Relaxed point defects in C2B5N5 (P-1)

Each is one defect in a periodic cell, named by the atoms that it adds and removes. Nearby atoms may have rearranged, and its site needn't be the most stable one. Unless it was free, the lattice is the bulk crystal's, which may come from another functional.

One interstitial N atom (B90C36N91, charge +1), loosely relaxed in r2SCAN+rVV10:
217
Lattice="3.5873 6.4739 -6.5936 -3.5875 6.4816 6.5994 18.8705 2.1626 6.7569" pbc="T T T"
C 3.087 6.736 -4.969
C 4.293 6.038 -4.86
B 5.57 6.831 -4.725
B 8.068 6.852 -4.635
C 1.718 4.759 -1.725
C 1.729 6.164 -1.725
N 2.956 2.515 -1.588
B 3.001 3.964 -1.619
N 2.955 6.818 -1.634
N 12.989 6.817 -1.555
B 12.987 8.258 -1.56
B 15.486 8.258 -1.646
B 5.492 3.94 -1.465
N 4.246 4.659 -1.537
B 4.223 6.092 -1.543
B 11.737 6.098 -1.504
N 10.485 6.817 -1.464
B 10.485 8.258 -1.471
N 11.736 8.975 -1.517
C 1.689 10.528 -1.465
N 6.735 4.659 -1.424
B 6.727 6.1 -1.417
B 9.234 6.098 -1.426
N 5.466 6.819 -1.439
N 7.978 6.818 -1.405
B 2.988 8.252 -1.441
B 5.481 8.255 -1.383
B 7.981 8.258 -1.402
N 6.724 8.976 -1.376
N 9.23 8.975 -1.433
B 4.206 10.405 -1.352
B 6.718 10.416 -1.368
N 2.919 11.147 -1.394
C 1.648 9.044 -1.259
N 4.221 8.971 -1.35
N 1.747 8.588 0.18
C 0.699 8.146 1.082
C -0.492 8.908 1.32
C 0.724 6.738 1.441
C -0.478 10.363 1.426
B 18.244 6.854 1.546
N 18.219 8.288 1.539
B 2.168 9.079 1.474
C -0.502 4.573 1.646
B 14.472 4.686 1.636
C -0.495 6.033 1.56
N 1.953 6.123 1.612
N 14.48 6.127 1.629
N 16.994 6.126 1.563
B 15.732 6.844 1.587
N 15.723 8.285 1.583
B 14.468 9.002 1.617
B 16.968 9.003 1.557
B 19.469 8.986 1.609
N 14.477 10.444 1.621
N 16.988 10.444 1.576
N 19.506 10.438 1.645
B 15.728 11.162 1.595
C -0.502 1.723 1.668
C 0.712 2.464 1.749
C 0.708 3.878 1.718
N 13.224 3.968 1.677
B 1.992 4.668 1.733
B 11.971 4.687 1.713
N 11.972 6.128 1.711
B 13.223 6.845 1.664
C 20.752 8.194 1.66
N 13.22 8.286 1.661
B 11.968 9.005 1.705
N 11.97 10.446 1.706
C 0.73 11.107 1.655
B 13.221 11.163 1.662
N 1.944 1.806 1.842
B 8.217 2.529 1.829
N 3.234 3.973 1.848
N 8.221 3.97 1.83
N 10.721 3.969 1.755
B 9.471 4.688 1.796
N 9.469 6.129 1.804
B 10.719 6.847 1.756
N 10.719 8.288 1.756
B 9.469 9.006 1.813
N 9.466 10.447 1.811
N 1.952 10.479 1.847
B 10.717 11.165 1.755
N 4.458 1.815 1.916
N 6.964 1.811 1.87
B 3.21 2.538 1.877
B 5.716 2.533 1.89
N 5.723 3.972 1.88
B 4.482 4.693 1.876
B 6.974 4.689 1.87
N 4.455 6.13 1.91
N 6.965 6.129 1.9
B 8.218 6.848 1.864
B 3.215 6.87 1.853
N 8.22 8.288 1.877
N 6.964 10.448 1.947
B 8.215 11.166 1.869
N 8.218 12.606 1.852
B 5.716 6.847 1.962
N 5.728 8.285 2.044
B 6.973 9.006 1.961
B 3.212 11.193 2.002
B 5.712 11.166 1.992
N 3.232 12.623 1.984
N 5.721 12.608 1.954
N 3.238 8.282 2.066
B 4.481 8.999 2.094
N 4.455 10.449 2.055
B 15.655 8.253 4.84
N 16.926 8.989 4.812
B 16.876 10.436 4.773
N 15.634 11.138 4.795
C 18.165 11.223 4.832
B 15.656 12.568 4.838
N 13.153 2.502 4.915
N 15.645 2.5 4.874
B 13.158 3.944 4.919
B 15.663 3.938 4.881
C 18.16 4.019 4.936
N 14.417 4.663 4.894
N 16.927 4.674 4.888
B 14.389 6.102 4.889
B 16.884 6.124 4.869
N 13.148 6.822 4.921
N 15.636 6.821 4.859
C 18.166 6.915 4.878
C -1.865 8.34 4.941
B 13.153 8.262 4.912
C 18.15 8.323 4.861
N 14.413 8.981 4.862
C 19.368 9.07 4.943
B 14.384 10.419 4.85
N 13.148 11.141 4.904
B 13.154 12.581 4.905
C 18.156 12.652 4.941
N 14.418 13.298 4.872
N 16.945 13.298 4.88
N 10.652 2.502 4.989
B 10.652 3.943 4.991
N 9.401 4.661 5.034
N 11.908 4.661 4.955
C 19.378 4.759 4.995
B 9.399 6.101 5.042
B 11.897 6.102 4.957
C 19.377 6.214 4.964
N 10.651 6.82 5.002
C -1.875 6.926 4.977
B 10.651 8.261 5.005
N 11.906 8.981 4.958
B 11.896 10.421 4.954
C 19.331 10.501 4.992
N 10.652 11.14 5.004
B 10.651 12.58 4.999
N 11.906 13.3 4.951
B 8.148 3.942 5.077
N 6.895 4.66 5.122
B -0.602 6.136 5.113
B 6.898 6.101 5.13
N 8.15 6.819 5.091
B 0.634 8.262 5.107
B 8.149 8.26 5.101
N 6.898 8.979 5.15
N 9.403 8.979 5.056
B 6.901 10.42 5.148
B 9.401 10.42 5.055
N 8.152 11.139 5.104
C 19.379 13.404 5.081
B 5.642 3.942 5.162
N 1.862 4.66 5.24
N 4.384 4.659 5.198
B 1.896 6.104 5.21
B 4.396 6.101 5.197
N 0.649 6.824 5.155
N 3.142 6.818 5.207
N 5.646 6.819 5.171
B 3.138 8.261 5.184
B 5.645 8.26 5.176
N 1.88 8.982 5.156
N 4.391 8.979 5.194
B 4.4 10.421 5.19
N 5.65 11.138 5.181
N 15.929 12.601 8.145
B 14.652 4.694 8.2
N 12.136 6.131 8.205
N 14.631 6.132 8.205
B 10.881 6.848 8.232
B 13.381 6.849 8.193
N 10.892 8.289 8.242
N 13.407 8.29 8.204
N 15.927 8.287 8.229
C 17.161 8.942 8.239
B 12.144 9.007 8.215
B 14.655 9.019 8.209
N 12.138 10.447 8.212
C 17.178 10.363 8.228
N 14.636 10.453 8.195
B 13.383 11.168 8.185
B 15.887 11.154 8.207
C 17.167 13.264 8.193
C 17.154 4.622 8.345
N 7.131 6.132 8.347
N 9.633 6.131 8.264
B 8.38 6.85 8.305
B 15.88 6.831 8.256
N 8.384 8.291 8.31
B 9.635 9.009 8.274
C 17.156 6.037 8.353
B 5.881 6.851 8.393
N 5.88 8.291 8.39
B 7.131 9.01 8.35
B 3.383 6.852 8.488
B 10.806 8.266 11.482
B 13.306 8.294 11.493
C 14.582 9.087 11.532
C 15.787 8.39 11.637

One interstitial N atom (B90C36N91, charge -1), loosely relaxed in r2SCAN+rVV10:
217
Lattice="3.5873 6.4739 -6.5936 -3.5875 6.4816 6.5994 18.8705 2.1626 6.7569" pbc="T T T"
C 2.937 6.669 -4.852
C 4.029 5.899 -4.407
B 5.586 6.868 -4.326
N 4.763 6.381 -3.297
B 4.403 6.177 -1.812
C 1.826 4.803 -1.656
B 15.586 8.312 -1.655
C 1.834 6.229 -1.628
N 13.088 6.869 -1.588
B 13.085 8.31 -1.587
C 1.812 9.118 -1.566
C 1.817 10.531 -1.579
N 3.059 2.553 -1.52
B 3.117 4.017 -1.541
N 4.352 4.697 -1.466
B 11.835 6.149 -1.543
N 3.039 6.883 -1.518
N 10.589 6.868 -1.487
B 3.09 8.314 -1.473
B 10.584 8.308 -1.494
N 11.837 9.027 -1.548
B 5.577 3.995 -1.406
N 6.839 4.713 -1.361
B 9.332 6.152 -1.417
N 4.347 9.021 -1.376
N 9.34 9.029 -1.439
B 4.318 10.448 -1.432
B 6.821 6.163 -1.262
N 8.094 6.871 -1.309
B 5.596 8.295 -1.265
B 8.087 8.31 -1.348
N 6.846 9.034 -1.302
N 5.595 6.881 -1.153
B 18.143 6.793 1.539
N 18.117 8.229 1.512
B 19.371 8.929 1.543
C -0.599 4.521 1.643
B 14.382 4.632 1.638
C -0.6 5.982 1.626
N 14.385 6.073 1.635
N 16.89 6.068 1.555
B 15.639 6.79 1.595
C 20.644 8.128 1.573
N 15.627 8.231 1.598
C -0.61 8.826 1.587
B 16.877 8.948 1.567
B 14.382 8.951 1.639
C -0.617 10.281 1.586
N 14.386 10.392 1.64
N 16.896 10.387 1.585
N 19.411 10.376 1.634
B 15.643 11.106 1.615
C -0.605 1.656 1.743
C 0.608 3.825 1.732
N 10.633 3.921 1.745
N 13.132 3.917 1.673
B 11.882 4.637 1.711
N 11.883 6.078 1.715
C 0.61 6.728 1.712
B 13.135 6.794 1.675
C 0.602 8.14 1.724
N 13.131 8.235 1.675
B 11.881 8.955 1.712
N 11.882 10.396 1.708
B 10.63 11.117 1.74
B 13.135 11.112 1.672
N 1.863 1.787 1.797
N 4.371 1.769 1.762
N 6.879 1.766 1.783
C 0.621 2.407 1.778
B 3.118 2.505 1.752
B 5.62 2.486 1.782
B 8.128 2.484 1.782
N 3.145 3.937 1.768
N 5.633 3.927 1.811
N 8.132 3.924 1.804
B 1.889 4.624 1.761
B 6.878 4.644 1.82
B 9.38 4.64 1.782
B 4.386 4.653 1.799
N 1.848 6.074 1.783
N 9.381 6.082 1.798
B 3.112 6.807 1.827
B 5.619 6.806 1.849
B 8.125 6.801 1.828
B 10.63 6.797 1.756
N 8.132 8.243 1.838
N 10.632 8.239 1.757
B 1.88 8.938 1.845
B 9.379 8.959 1.792
N 6.873 10.403 1.841
N 9.38 10.401 1.782
B 5.614 11.121 1.831
B 8.124 11.119 1.801
N 3.156 12.564 1.838
N 5.639 12.559 1.772
N 8.133 12.56 1.787
B 4.387 13.277 1.767
N 4.366 6.089 1.855
N 6.877 6.085 1.852
N 3.135 8.243 1.872
N 5.63 8.248 1.886
B 4.379 8.964 1.882
B 6.878 8.962 1.856
N 1.826 10.388 1.933
N 4.357 10.403 1.877
C 0.569 10.998 1.859
B 3.1 11.14 1.903
N 13.247 2.558 4.91
N 15.738 2.559 4.879
B 13.26 3.999 4.92
B 15.771 3.996 4.894
N 14.513 4.719 4.901
N 17.03 4.725 4.907
B 14.498 6.16 4.906
B 17 6.177 4.91
N 13.247 6.876 4.927
N 15.74 6.876 4.888
C 18.274 6.968 4.942
B 13.258 8.317 4.926
B 15.769 8.312 4.893
N 14.511 9.037 4.897
N 17.025 9.046 4.901
B 11.997 10.475 4.948
B 14.494 10.477 4.894
B 16.991 10.494 4.905
N 13.244 11.194 4.914
N 15.735 11.196 4.874
B 13.258 12.636 4.913
B 15.767 12.632 4.887
N 12.003 13.353 4.941
N 14.511 13.357 4.888
N 17.026 13.363 4.906
N 10.749 2.555 4.972
B 8.247 3.994 5.042
B 10.752 3.996 4.978
C 18.275 4.064 4.97
N 9.501 4.713 5.011
N 12.004 4.716 4.951
C 19.487 4.8 5.038
B 9.497 6.154 5.013
B 11.999 6.157 4.955
C 19.492 6.268 5.02
N 8.247 6.871 5.043
N 10.748 6.873 4.986
C -1.771 6.96 5.002
B 8.245 8.313 5.044
B 10.75 8.315 4.985
C -1.76 8.377 4.987
C 18.27 8.382 4.96
N 9.498 9.032 5.016
N 12.002 9.034 4.952
B 9.495 10.473 5.015
N 10.747 11.192 4.979
C 18.268 11.288 4.959
B 10.751 12.633 4.976
C 18.268 12.698 4.977
B 5.743 3.994 5.122
N -0.533 4.715 5.093
N 4.494 4.713 5.145
N 6.998 4.711 5.074
B -0.491 6.165 5.086
B 4.496 6.153 5.125
B 6.994 6.152 5.069
N 0.758 6.866 5.137
N 3.25 6.868 5.148
N 5.748 6.872 5.099
B 0.733 8.304 5.135
B 5.738 8.314 5.105
N 4.491 9.032 5.146
N 6.996 9.03 5.08
C 19.474 9.122 5.05
B 6.991 10.472 5.093
C 19.476 10.58 5.065
N 8.247 11.189 5.055
C 19.478 13.437 5.074
B 3.239 3.992 5.201
N 1.984 4.71 5.178
B 2 6.148 5.154
B 3.234 8.311 5.163
N 1.986 9.026 5.189
B 4.488 10.478 5.179
N 5.749 11.191 5.155
N 15.812 12.537 8.148
B 14.565 4.637 8.208
N 12.042 6.073 8.212
N 14.531 6.071 8.199
B 10.796 6.795 8.238
B 13.291 6.79 8.202
B 15.786 6.768 8.241
N 10.799 8.236 8.237
N 13.306 8.23 8.194
N 15.82 8.218 8.224
B 12.054 8.952 8.212
B 14.561 8.952 8.196
C 17.055 10.288 8.242
N 12.041 10.393 8.207
N 14.528 10.387 8.159
B 13.289 11.109 8.174
B 15.78 11.087 8.178
C 17.049 13.194 8.225
C 17.064 4.565 8.343
C 17.063 5.977 8.316
N 7.046 6.085 8.33
N 9.546 6.079 8.265
B 8.296 6.8 8.297
N 8.297 8.241 8.299
C 17.059 8.878 8.282
B 7.044 8.961 8.334
B 9.549 8.957 8.269
B 3.294 6.806 8.374
B 5.793 6.803 8.356
N 5.795 8.244 8.36
B 10.909 8.323 11.488
B 13.406 8.338 11.513
C 14.683 9.132 11.569
C 15.891 8.426 11.665

One interstitial N atom (B90C36N91, charge -3), loosely relaxed in r2SCAN+rVV10:
217
Lattice="3.5873 6.4739 -6.5936 -3.5875 6.4816 6.5994 18.8705 2.1626 6.7569" pbc="T T T"
C 2.995 6.705 -4.929
C 4.213 6.004 -4.835
B 5.491 6.791 -4.784
B 7.995 6.805 -4.751
C 1.788 4.785 -1.602
C 1.786 6.198 -1.608
N 11.808 9.005 -1.562
C 1.793 9.1 -1.589
C 1.793 10.511 -1.589
N 3.031 2.548 -1.516
B 3.06 4 -1.516
N 6.812 4.696 -1.456
B 4.287 6.134 -1.468
B 6.801 6.138 -1.458
B 9.315 6.135 -1.498
B 11.829 6.132 -1.516
N 10.56 6.848 -1.52
N 13.066 6.841 -1.492
N 3.03 6.865 -1.504
N 8.055 6.853 -1.48
B 3.067 8.313 -1.511
B 8.064 8.295 -1.483
B 10.57 8.291 -1.53
B 13.087 8.294 -1.486
N 6.814 9.015 -1.459
N 9.309 9.011 -1.517
B 4.291 10.451 -1.468
B 5.561 3.981 -1.449
N 4.321 4.699 -1.448
N 5.547 6.857 -1.443
B 5.564 8.298 -1.448
N 4.324 9.015 -1.446
B 15.589 8.278 -0.966
N 15.628 8.277 0.595
C -0.586 4.549 1.647
C -0.578 6.013 1.645
N 16.922 6.14 1.591
B 18.165 6.84 1.592
B 15.669 7.034 1.625
N 18.124 8.262 1.576
B 16.733 8.895 1.594
B 19.35 8.957 1.64
N 16.899 10.419 1.592
N 19.424 10.417 1.646
B 15.667 11.151 1.616
C -0.587 1.696 1.663
C 0.622 2.434 1.742
C 0.627 3.846 1.745
N 10.658 3.945 1.746
N 13.164 3.967 1.688
B 11.917 4.673 1.724
B 14.422 4.72 1.657
N 11.903 6.106 1.71
N 14.417 6.142 1.66
C 0.63 6.753 1.733
B 10.669 6.825 1.734
B 13.173 6.834 1.69
C 20.666 6.755 1.723
C 0.633 8.165 1.749
C 20.659 8.172 1.726
N 10.672 8.265 1.725
N 13.185 8.261 1.688
C -0.578 8.87 1.654
B 14.585 8.897 1.653
B 11.962 8.975 1.709
C -0.574 10.333 1.661
N 11.925 10.424 1.705
N 14.438 10.42 1.654
B 10.686 11.136 1.742
B 13.204 11.124 1.686
N 1.869 1.767 1.812
N 4.39 1.772 1.842
N 6.902 1.776 1.813
B 3.13 2.495 1.832
B 5.648 2.491 1.829
B 8.162 2.497 1.799
N 3.163 3.931 1.84
N 5.656 3.932 1.826
N 8.156 3.939 1.786
B 1.906 4.634 1.796
B 4.407 4.649 1.835
B 6.909 4.654 1.808
B 9.415 4.66 1.769
N 1.873 6.085 1.803
N 4.389 6.09 1.839
N 6.899 6.096 1.803
N 9.405 6.102 1.754
B 3.132 6.815 1.829
B 5.647 6.81 1.824
B 8.16 6.815 1.781
N 3.167 8.252 1.845
N 5.661 8.252 1.827
N 8.163 8.257 1.776
B 1.91 8.955 1.806
B 4.411 8.969 1.841
B 6.916 8.972 1.806
B 9.429 8.977 1.755
N 1.875 10.405 1.818
N 4.393 10.41 1.847
N 6.906 10.414 1.809
N 9.415 10.42 1.756
C 0.63 11.073 1.752
B 3.134 11.133 1.841
B 5.652 11.129 1.834
B 8.168 11.134 1.791
N 5.659 12.571 1.838
N 8.162 12.576 1.795
N 3.163 12.569 1.855
N 15.698 8.28 2.662
B 15.721 8.269 4.216
N 15.716 6.824 4.716
N 14.471 9.003 4.744
N 17.028 9.015 4.713
B 14.488 6.122 4.814
B 16.945 6.15 4.807
N 13.225 6.835 4.843
B 13.248 8.286 4.836
B 14.46 10.419 4.813
B 16.965 10.446 4.814
N 15.715 11.156 4.803
N 15.726 2.519 4.898
B 15.739 3.955 4.898
N 14.498 4.678 4.907
N 17.01 4.688 4.903
B 11.99 6.114 4.945
C 18.245 6.94 4.858
C 18.229 8.369 4.86
N 11.976 9 4.939
N 13.221 11.155 4.927
B 15.728 12.584 4.906
N 17.008 13.322 4.932
B 14.46 1.81 4.996
B 13.247 3.942 5.013
B 8.233 3.969 5.03
C 18.236 4.036 4.974
N 6.969 4.693 5.043
N 9.474 4.685 4.996
N 11.986 4.68 5.023
C 19.454 4.779 5.048
B 9.485 6.12 4.996
C 19.443 6.248 5.021
N 8.223 6.846 5.017
N 10.725 6.84 4.964
C -1.797 6.946 5.011
B 8.23 8.286 5.03
B 10.739 8.281 4.969
C -1.799 8.361 4.997
N 9.473 9 4.997
C 19.456 9.099 5.03
B 9.484 10.445 5.015
B 11.979 10.442 4.953
N 8.223 11.167 5.049
N 10.719 11.157 4.988
C 18.244 11.254 4.961
B 13.218 12.6 5.024
C 18.241 12.669 4.989
N 14.492 13.315 4.996
N 13.248 2.528 5.098
B 10.738 3.945 5.07
B 3.213 3.982 5.133
B 5.723 3.978 5.08
N -0.553 4.708 5.091
N 1.96 4.704 5.149
N 4.466 4.699 5.109
B 1.974 6.144 5.146
B 4.474 6.14 5.113
B 6.978 6.132 5.052
B -0.523 6.158 5.086
N 0.733 6.861 5.144
N 3.224 6.861 5.138
N 5.722 6.855 5.083
B 0.698 8.297 5.123
B 3.212 8.302 5.138
B 5.724 8.296 5.091
N 4.467 9.017 5.119
N 6.971 9.01 5.059
B 4.476 10.459 5.123
B 6.981 10.453 5.073
C 19.453 10.557 5.051
N 5.723 11.173 5.098
B 10.756 12.609 5.081
N 11.984 13.303 5.136
C 19.457 13.412 5.078
N 10.716 2.532 5.166
N 1.957 9.021 5.151
B 14.543 4.657 8.193
N 12.071 6.132 8.206
N 14.55 6.112 8.176
B 10.827 6.842 8.249
B 13.311 6.843 8.176
B 15.791 6.811 8.218
N 10.828 8.287 8.246
N 13.334 8.287 8.177
N 15.845 8.267 8.224
B 12.079 9.017 8.209
B 14.577 9.014 8.175
N 14.555 10.448 8.172
N 12.071 10.451 8.211
B 15.804 11.134 8.225
B 13.305 11.201 8.182
N 15.859 12.579 8.231
C 17.061 4.595 8.321
C 17.077 6.016 8.309
N 7.079 6.108 8.339
N 9.582 6.112 8.278
B 8.34 6.829 8.327
N 8.33 8.275 8.314
C 17.078 8.918 8.305
B 9.584 9.009 8.3
C 17.087 10.334 8.307
B 3.326 6.815 8.415
B 5.835 6.823 8.377
N 5.822 8.265 8.374
B 7.084 8.986 8.363
B 13.376 8.3 11.524
C 14.66 9.1 11.578
C 15.865 8.401 11.671

B in place of one C atom (B91C35N90, charge -1), loosely relaxed in r2SCAN+rVV10:
216
Lattice="3.5873 6.4739 -6.5936 -3.5875 6.4816 6.5994 18.8705 2.1626 6.7569" pbc="T T T"
C 2.974 6.706 -4.911
C 4.207 6.015 -4.823
B 5.511 6.804 -4.762
B 7.996 6.82 -4.752
C 1.792 4.78 -1.598
B 11.81 6.13 -1.56
C 1.796 6.194 -1.601
N 13.063 6.848 -1.588
B 13.062 8.29 -1.587
B 15.564 8.291 -1.638
N 11.811 9.007 -1.559
C 1.792 9.099 -1.599
C 1.795 10.512 -1.599
N 3.031 2.537 -1.52
B 3.07 3.987 -1.524
B 5.562 3.971 -1.462
N 4.321 4.689 -1.467
N 6.812 4.69 -1.464
B 4.292 6.124 -1.49
B 6.798 6.131 -1.47
B 9.305 6.13 -1.508
N 5.547 6.849 -1.457
N 8.056 6.849 -1.48
N 10.56 6.848 -1.531
N 3.032 6.856 -1.526
B 3.072 8.306 -1.539
B 5.562 8.29 -1.468
B 8.058 8.29 -1.486
B 10.559 8.29 -1.533
N 4.322 9.007 -1.464
N 6.813 9.008 -1.463
N 9.311 9.008 -1.504
B 4.292 10.441 -1.494
B 14.396 4.66 1.65
N 14.397 6.101 1.647
N 16.9 6.097 1.615
B 15.651 6.819 1.63
B 18.153 6.827 1.635
N 15.633 8.259 1.624
N 18.118 8.259 1.613
B 14.391 8.98 1.648
B 16.883 8.978 1.615
N 14.397 10.421 1.647
N 16.899 10.418 1.611
B 15.654 11.138 1.629
C -0.632 1.669 1.694
N 10.65 3.945 1.724
N 13.146 3.943 1.671
C -0.588 4.582 1.681
B 11.899 4.663 1.698
C -0.589 6.042 1.676
N 11.896 6.104 1.698
B 10.646 6.823 1.725
B 13.149 6.821 1.673
C 20.652 6.751 1.746
C 20.644 8.155 1.744
N 10.646 8.264 1.726
N 13.142 8.261 1.672
C -0.594 8.886 1.673
B 11.895 8.981 1.7
B 19.374 8.961 1.671
C -0.589 10.342 1.677
N 11.897 10.422 1.7
N 19.399 10.408 1.665
B 10.647 11.14 1.727
B 13.149 11.139 1.674
N 4.417 1.786 1.85
N 6.908 1.786 1.805
B 0.654 2.44 1.784
B 5.655 2.508 1.827
B 8.152 2.507 1.777
C 0.628 3.93 1.794
N 8.154 3.948 1.778
N 5.657 3.951 1.828
B 1.902 4.677 1.823
B 4.398 4.667 1.842
B 6.9 4.666 1.802
B 9.4 4.665 1.751
N 1.873 6.13 1.814
N 4.385 6.113 1.839
N 6.896 6.107 1.804
N 9.397 6.106 1.752
C 0.628 6.782 1.75
B 3.129 6.846 1.83
B 5.637 6.824 1.821
B 8.144 6.824 1.778
C 0.62 8.193 1.757
N 3.164 8.28 1.839
N 5.656 8.264 1.825
N 8.149 8.265 1.78
B 1.904 8.977 1.806
B 4.408 8.986 1.833
B 6.899 8.984 1.802
B 9.396 8.983 1.753
N 1.867 10.422 1.814
N 4.392 10.421 1.839
N 6.897 10.425 1.806
N 9.398 10.423 1.755
C 0.623 11.092 1.758
B 3.135 11.145 1.836
B 5.641 11.144 1.824
B 8.146 11.142 1.78
N 5.661 12.583 1.832
N 8.155 12.583 1.783
N 1.936 1.755 1.853
B 3.152 2.504 1.86
N 3.166 3.953 1.86
N 3.175 12.569 1.854
N 13.223 2.536 4.933
N 15.714 2.535 4.922
B 13.237 3.977 4.941
B 15.746 3.97 4.939
N 14.489 4.696 4.927
B 14.473 6.136 4.933
N 13.223 6.854 4.937
N 15.714 6.854 4.926
B 13.236 8.295 4.942
B 15.745 8.288 4.937
N 14.489 9.014 4.925
B 14.473 10.454 4.93
N 13.223 11.173 4.938
N 15.714 11.172 4.923
B 13.236 12.614 4.942
B 15.745 12.608 4.936
N 14.489 13.333 4.927
N 10.724 2.534 4.979
B 8.223 3.975 5.034
B 10.729 3.976 4.981
C 18.243 4.038 5.016
N 9.476 4.693 5.007
N 11.98 4.694 4.956
N 17.004 4.702 4.957
B 9.475 6.134 5.009
B 11.976 6.135 4.96
B 16.968 6.151 4.972
C -1.796 6.943 5.006
N 8.224 6.852 5.037
N 10.724 6.853 4.982
C 18.247 6.944 5.006
B 8.223 8.293 5.037
B 10.729 8.294 4.984
C -1.793 8.357 5.005
C 18.245 8.356 5.011
N 9.475 9.011 5.01
N 11.98 9.013 4.958
N 17.004 9.02 4.953
B 9.474 10.453 5.011
B 11.976 10.454 4.961
B 16.969 10.469 4.959
N 8.224 11.17 5.039
N 10.724 11.171 4.984
C 18.246 11.263 5.002
B 10.729 12.613 4.985
C 18.244 12.676 5.014
N 11.98 13.331 4.959
N 17.004 13.339 4.957
B 3.21 3.975 5.122
B 5.718 3.975 5.086
N -0.557 4.701 5.074
N 1.959 4.695 5.139
N 4.468 4.693 5.114
N 6.973 4.693 5.063
C 19.454 4.778 5.082
B -0.518 6.149 5.072
B 1.974 6.134 5.133
B 4.471 6.134 5.11
B 6.972 6.134 5.062
C 19.455 6.241 5.082
N 0.733 6.852 5.131
N 3.225 6.853 5.132
N 5.724 6.852 5.091
B 0.704 8.286 5.115
B 3.211 8.293 5.129
B 5.718 8.293 5.089
N 1.959 9.013 5.141
N 4.468 9.012 5.115
N 6.972 9.011 5.065
C 19.455 9.096 5.077
B 4.47 10.453 5.113
B 6.972 10.452 5.064
C 19.456 10.56 5.076
N 5.723 11.17 5.093
C 19.454 13.414 5.086
B 14.569 4.673 8.226
N 12.052 6.105 8.221
N 14.541 6.108 8.208
B 10.809 6.823 8.245
B 13.306 6.822 8.213
N 10.813 8.264 8.244
N 13.317 8.263 8.212
B 12.069 8.983 8.228
B 14.576 8.986 8.235
N 12.054 10.424 8.226
N 14.543 10.422 8.217
B 13.305 11.14 8.219
C 17.071 6.019 8.338
N 7.063 6.107 8.321
N 9.558 6.105 8.267
B 5.814 6.827 8.349
B 8.312 6.826 8.295
B 15.81 6.804 8.267
N 8.313 8.266 8.295
N 15.835 8.266 8.265
C 17.073 8.935 8.344
B 7.064 8.986 8.323
B 9.565 8.984 8.271
C 17.067 10.346 8.338
B 15.791 11.132 8.272
N 15.823 12.576 8.266
C 17.063 4.587 8.355
B 3.317 6.827 8.401
N 5.815 8.268 8.35
B 10.886 8.3 11.526
B 13.381 8.314 11.56
C 14.658 9.108 11.605
C 15.867 8.404 11.682
